Relaxed crystal structures

Ba2NiGe2P5 (P4/nmm), relaxed in r2SCAN:
{"group": "P4/nmm", "origin": 2, "cell": {"a": 9.388, "c": 5.01}, "sites": [["Ba", "4d", 0, 0, 0], ["Ni", "2c", 0.25, 0.25, 0.2734], ["Ge", "2b", 0.75, 0.25, 0.5], ["Ge", "2c", 0.25, 0.25, 0.8144], ["P", "2a", 0.75, 0.25, 0], ["P", "8i", 0.25, 0.0447, 0.5024]]}

Ba2NiGe2P5 (C2/m), relaxed in r2SCAN:
{"group": "C2/m", "cell": {"a": 12.324, "b": 14.096, "c": 5.618, "beta": 109.3}, "sites": [["Ba", "4i", 0.2611, 0, 0.4051], ["Ba", "4h", 0, 0.2256, 0.5], ["Ni", "4g", 0, 0.092, 0], ["Ge", "8j", 0.7103, 0.1499, 0.0956], ["P", "4i", 0.9801, 0, 0.3024], ["P", "8j", 0.52, 0.0782, 0.8167], ["P", "8j", 0.8447, 0.1892, 0.8859]]}

Ba2NiGe2P5 (P1), relaxed in r2SCAN:
{"group": "P1", "cell": {"a": 7.671, "b": 7.646, "c": 32.193, "alpha": 86.56, "beta": 86.64, "gamma": 90.01}, "sites": [["Ba", "1a", 0.976, 0.976, 0.097], ["Ba", "1a", 0.4786, 0.978, 0.0911], ["Ba", "1a", 0.9734, 0.4758, 0.0945], ["Ba", "1a", 0.94, 0.441, 0.2353], ["Ba", "1a", 0.4396, 0.4412, 0.2364], ["Ba", "1a", 0.4081, 0.9081, 0.3652], ["Ba", "1a", 0.4068, 0.4067, 0.3705], ["Ba", "1a", 0.8783, 0.3773, 0.4867], ["Ba", "1a", 0.3724, 0.3711, 0.5108], ["Ba", "1a", 0.842, 0.84, 0.6342], ["Ba", "1a", 0.3434, 0.8414, 0.6283], ["Ba", "1a", 0.8091, 0.8058, 0.7691], ["Ba", "1a", 0.8104, 0.307, 0.7639], ["Ba", "1a", 0.7729, 0.7686, 0.9101], ["Ba", "1a", 0.2744, 0.7721, 0.9077], ["Ba", "1a", 0.2739, 0.2714, 0.9139], ["Ni", "1a", 0.2508, -0.0005, 0.0023], ["Ni", "1a", 0.7497, 0.0012, 0.0016], ["Ni", "1a", 0.2518, 0.4981, 0.0029], ["Ni", "1a", 0.7488, 0.4973, 0.0021], ["Ni", "1a", -0.0017, 0.2501, 0.002], ["Ni", "1a", -0.0009, 0.7479, 0.0024], ["Ni", "1a", 0.5018, 0.2507, 0.0025], ["Ni", "1a", 0.5009, 0.7467, 0.0029], ["Ge", "1a", 0.2813, 0.9485, 0.2051], ["Ge", "1a", 0.6124, 0.9485, 0.2053], ["Ge", "1a", 0.098, 0.9314, 0.2724], ["Ge", "1a", 0.7635, 0.9314, 0.2725], ["Ge", "1a", 0.9143, 0.246, 0.3401], ["Ge", "1a", 0.9143, 0.5826, 0.3401], ["Ge", "1a", 0.8981, 0.0624, 0.4063], ["Ge", "1a", 0.8981, 0.7329, 0.4063], ["Ge", "1a", 0.0111, 0.3473, 0.6056], ["Ge", "1a", 0.6869, 0.3472, 0.6055], ["Ge", "1a", 0.1662, 0.3306, 0.6713], ["Ge", "1a", 0.4997, 0.3306, 0.6714], ["Ge", "1a", 0.3167, 0.9799, 0.7372], ["Ge", "1a", 0.3167, 0.6481, 0.7371], ["Ge", "1a", 0.3006, 0.131, 0.8029], ["Ge", "1a", 0.3008, 0.4628, 0.8026], ["P", "1a", 0.2385, 0.2395, 0.0373], ["P", "1a", 0.7444, 0.2388, 0.0386], ["P", "1a", 0.2395, 0.7404, 0.0368], ["P", "1a", 0.7439, 0.741, 0.0373], ["P", "1a", 0.0091, 0.0056, 0.9679], ["P", "1a", 0.5079, 0.0047, 0.9674], ["P", "1a", 0.0101, 0.5101, 0.9673], ["P", "1a", 0.5079, 0.5112, 0.966], ["P", "1a", 0.4643, 0.315, 0.1391], ["P", "1a", 0.4642, 0.6152, 0.1389], ["P", "1a", 0.2151, 0.216, 0.1703], ["P", "1a", 0.6966, 0.2159, 0.1708], ["P", "1a", 0.2151, 0.699, 0.17], ["P", "1a", 0.697, 0.6993, 0.1703], ["P", "1a", 0.1732, 0.1878, 0.3022], ["P", "1a", 0.6739, 0.1878, 0.3023], ["P", "1a", 0.1731, 0.6602, 0.3023], ["P", "1a", 0.6739, 0.66, 0.3024], ["P", "1a", 0.1651, 0.1282, 0.4342], ["P", "1a", 0.6174, 0.1282, 0.4342], ["P", "1a", 0.165, 0.653, 0.4342], ["P", "1a", 0.6173, 0.653, 0.4342], ["P", "1a", 0.2284, 0.8813, 0.4709], ["P", "1a", 0.536, 0.8813, 0.4709], ["P", "1a", 0.8658, 0.0169, 0.5372], ["P", "1a", 0.8658, 0.7123, 0.5372], ["P", "1a", 0.0954, 0.1042, 0.5689], ["P", "1a", 0.6207, 0.1042, 0.5689], ["P", "1a", 0.0954, 0.6088, 0.5688], ["P", "1a", 0.6207, 0.6088, 0.5688], ["P", "1a", 0.0757, 0.0584, 0.7004], ["P", "1a", 0.5759, 0.0584, 0.7004], ["P", "1a", 0.0756, 0.5882, 0.7003], ["P", "1a", 0.576, 0.5883, 0.7003], ["P", "1a", 0.0277, 0.047, 0.8342], ["P", "1a", 0.5587, 0.0471, 0.8338], ["P", "1a", 0.028, 0.5318, 0.8338], ["P", "1a", 0.559, 0.5316, 0.8333], ["P", "1a", 0.9328, 0.2818, 0.8662], ["P", "1a", 0.6371, 0.2819, 0.866]]}

Ba2NiGe2P5 (P-1), relaxed in r2SCAN:
{"group": "P-1", "cell": {"a": 7.525, "b": 7.539, "c": 33.088, "alpha": 91.81, "beta": 91.77, "gamma": 90.26}, "sites": [["Ba", "2i", 0.5868, 0.3821, 0.0638], ["Ba", "2i", 0.5671, 0.8726, 0.0546], ["Ba", "2i", 0.5866, 0.8961, 0.1847], ["Ba", "2i", 0.0871, 0.8963, 0.1849], ["Ba", "2i", 0.1037, 0.414, 0.3089], ["Ba", "2i", 0.1063, 0.9154, 0.3158], ["Ba", "2i", 0.6181, 0.9141, 0.4361], ["Ba", "2i", 0.1279, 0.9362, 0.4462], ["Ni", "2i", 0.0875, 0.1234, 0.0216], ["Ni", "2i", 0.0748, 0.6332, 0.0186], ["Ni", "2i", 0.8762, 0.411, 0.4782], ["Ni", "2i", 0.3673, 0.4271, 0.4815], ["Ge", "2i", 0.9157, 0.3917, 0.1527], ["Ge", "2i", 0.2501, 0.3921, 0.1519], ["Ge", "2i", 0.7615, 0.4019, 0.2187], ["Ge", "2i", 0.422, 0.4014, 0.2182], ["Ge", "2i", 0.6001, 0.7412, 0.2861], ["Ge", "2i", 0.6001, 0.081, 0.2864], ["Ge", "2i", 0.61, 0.5854, 0.3506], ["Ge", "2i", 0.6093, 0.2534, 0.3513], ["P", "2i", 0.2091, 0.3785, 1.0048], ["P", "2i", 0.1999, 0.875, 0.9967], ["P", "2i", 0.0735, 0.0505, 0.0848], ["P", "2i", 0.0734, 0.7166, 0.0837], ["P", "2i", 0.8403, 0.6536, 0.1208], ["P", "2i", 0.3159, 0.654, 0.1202], ["P", "2i", 0.839, 0.1203, 0.1216], ["P", "2i", 0.3178, 0.1214, 0.1208], ["P", "2i", 0.8481, 0.6704, 0.2493], ["P", "2i", 0.3427, 0.6686, 0.2489], ["P", "2i", 0.8476, 0.1422, 0.2493], ["P", "2i", 0.3432, 0.1421, 0.2491], ["P", "2i", 0.8882, 0.6623, 0.3783], ["P", "2i", 0.3403, 0.6611, 0.3792], ["P", "2i", 0.8863, 0.1849, 0.3791], ["P", "2i", 0.3401, 0.187, 0.3797], ["P", "2i", 0.9565, 0.4283, 0.4155], ["P", "2i", 0.278, 0.4285, 0.4168], ["P", "2i", 0.6208, 0.2891, 0.4953], ["P", "2i", 0.1256, 0.3022, 0.5038]]}

BaGeP3 (Cmcm), relaxed in r2SCAN:
{"group": "Cmcm", "cell": {"a": 7.54, "b": 18.305, "c": 7.677}, "sites": [["Ba", "4c", 0, 0.4973, 0.25], ["Ba", "4c", 0, 0.7318, 0.25], ["Ge", "8f", 0, 0.0588, 0.9154], ["P", "16h", 0.2638, 0.1162, 0.9897], ["P", "8g", 0.3463, 0.8271, 0.25]]}

Ba2NiGe2P5 (P-1), relaxed in r2SCAN:
{"group": "P-1", "cell": {"a": 7.62, "b": 7.713, "c": 32.466, "alpha": 86.63, "beta": 93.44, "gamma": 89.99}, "sites": [["Ba", "2i", 0.8981, 0.8508, 0.0938], ["Ba", "2i", 0.3978, 0.8511, 0.0881], ["Ba", "2i", 0.8942, 0.3526, 0.0912], ["Ba", "2i", 0.9311, 0.3168, 0.2301], ["Ba", "2i", 0.4314, 0.316, 0.2318], ["Ba", "2i", 0.4643, 0.7845, 0.3603], ["Ba", "2i", 0.467, 0.2821, 0.3704], ["Ba", "2i", 0.9954, 0.2544, 0.4823], ["Ni", "2i", 0.1259, 0.8744, 0.0004], ["Ni", "2i", 0.6246, 0.8733, -0.0001], ["Ni", "2i", 0.1274, 0.3756, 0.0012], ["Ni", "2i", 0.6233, 0.3762, 0.0007], ["Ge", "2i", 0.2566, 0.8242, 0.2006], ["Ge", "2i", 0.5894, 0.8241, 0.2009], ["Ge", "2i", 0.109, 0.8075, 0.2679], ["Ge", "2i", 0.7722, 0.8075, 0.268], ["Ge", "2i", 0.9574, 0.1256, 0.3327], ["Ge", "2i", 0.9574, 0.4574, 0.3327], ["Ge", "2i", 0.9736, 0.937, 0.3965], ["Ge", "2i", 0.9737, 0.6142, 0.3965], ["P", "2i", 0.1316, 0.1162, 0.0342], ["P", "2i", 0.6359, 0.1153, 0.0346], ["P", "2i", 0.131, 0.6174, 0.0345], ["P", "2i", 0.6371, 0.6172, 0.0359], ["P", "2i", 0.4072, 0.1907, 0.1352], ["P", "2i", 0.4075, 0.4901, 0.1354], ["P", "2i", 0.1726, 0.09, 0.166], ["P", "2i", 0.6568, 0.0896, 0.1663], ["P", "2i", 0.1727, 0.5752, 0.1662], ["P", "2i", 0.6567, 0.5751, 0.1667], ["P", "2i", 0.2019, 0.0634, 0.297], ["P", "2i", 0.6945, 0.0636, 0.2971], ["P", "2i", 0.2019, 0.537, 0.297], ["P", "2i", 0.6945, 0.5369, 0.297], ["P", "2i", 0.2432, 0.0034, 0.4292], ["P", "2i", 0.7207, 0.0033, 0.4292], ["P", "2i", 0.2432, 0.5316, 0.4292], ["P", "2i", 0.7208, 0.5317, 0.4292], ["P", "2i", 0.3379, 0.7592, 0.4627], ["P", "2i", 0.6432, 0.7592, 0.4626]]}

Ba2NiGe2P5 (P-1), relaxed in r2SCAN:
{"group": "P-1", "cell": {"a": 7.607, "b": 7.826, "c": 31.912, "alpha": 93.57, "beta": 86.66, "gamma": 89.98}, "sites": [["Ba", "2i", 0.8511, 0.8979, 0.0944], ["Ba", "2i", 0.3537, 0.8946, 0.0887], ["Ba", "2i", 0.8482, 0.3991, 0.0924], ["Ba", "2i", 0.8143, 0.4331, 0.236], ["Ba", "2i", 0.3145, 0.4317, 0.2343], ["Ba", "2i", 0.2839, 0.9647, 0.361], ["Ba", "2i", 0.282, 0.4667, 0.369], ["Ba", "2i", 0.7527, 0.4972, 0.4889], ["Ni", "2i", 0.1252, 0.8749, 0.0006], ["Ni", "2i", 0.6247, 0.8739, 0.0002], ["Ni", "2i", 0.1265, 0.3759, 0.0018], ["Ni", "2i", 0.6226, 0.3764, 0.0012], ["Ge", "2i", 0.1568, 0.9239, 0.2006], ["Ge", "2i", 0.4882, 0.9239, 0.2009], ["Ge", "2i", 0.974, 0.941, 0.2677], ["Ge", "2i", 0.6393, 0.9409, 0.2678], ["Ge", "2i", 0.7737, 0.1349, 0.4029], ["Ge", "2i", 0.7738, 0.8159, 0.4029], ["Ge", "2i", 0.0915, 0.9918, 0.4674], ["Ge", "2i", 0.4244, 0.9917, 0.4674], ["P", "2i", 0.1147, 0.133, 0.0346], ["P", "2i", 0.6185, 0.1326, 0.0349], ["P", "2i", 0.1138, 0.635, 0.0345], ["P", "2i", 0.6194, 0.6358, 0.0359], ["P", "2i", 0.3391, 0.259, 0.1356], ["P", "2i", 0.3395, 0.5556, 0.1358], ["P", "2i", 0.0896, 0.1765, 0.1682], ["P", "2i", 0.5719, 0.1762, 0.1685], ["P", "2i", 0.0898, 0.6547, 0.1684], ["P", "2i", 0.5716, 0.6547, 0.169], ["P", "2i", 0.0332, 0.2048, 0.3018], ["P", "2i", 0.5632, 0.2047, 0.3019], ["P", "2i", 0.0335, 0.6945, 0.3018], ["P", "2i", 0.5635, 0.6944, 0.3019], ["P", "2i", 0.7891, 0.2603, 0.3387], ["P", "2i", 0.7897, 0.6577, 0.3386], ["P", "2i", 0.033, 0.2339, 0.4316], ["P", "2i", 0.5003, 0.234, 0.4316], ["P", "2i", 0.0331, 0.7314, 0.4316], ["P", "2i", 0.5005, 0.7314, 0.4316]]}

Ba2NiGe2P5 (C2/m), relaxed in r2SCAN:
{"group": "C2/m", "cell": {"a": 10.554, "b": 13.513, "c": 7.181, "beta": 112.64}, "sites": [["Ba", "4i", 0.732, 0, 0.3637], ["Ba", "4h", 0, 0.2708, 0.5], ["Ni", "4g", 0, 0.1784, 0], ["Ge", "8j", 0.7728, 0.1344, 0.9789], ["P", "4i", 0.6429, 0, 0.7924], ["P", "8j", 0.9901, 0.0776, 0.2383], ["P", "8j", 0.8181, 0.2738, 0.8121]]}

Ba2NiGe2P5 (P21/c), relaxed in r2SCAN:
{"group": "P2_1/c", "cell": {"a": 8.168, "b": 13.312, "c": 9.3, "beta": 109.7}, "sites": [["Ba", "4e", 0.1172, 0.1712, 0.0383], ["Ba", "4e", 0.2026, 0.565, 0.9591], ["Ni", "4e", 0.4692, 0.1106, 0.6768], ["Ge", "4e", 0.3714, 0.6346, 0.3379], ["Ge", "4e", 0.4878, 0.1963, 0.897], ["P", "4e", 0.1396, 0.5278, 0.3137], ["P", "4e", 0.2151, 0.1127, 0.7292], ["P", "4e", 0.2859, 0.7148, 0.7094], ["P", "4e", 0.3849, 0.1441, 0.4247], ["P", "4e", 0.4381, 0.0438, 0.2606]]}
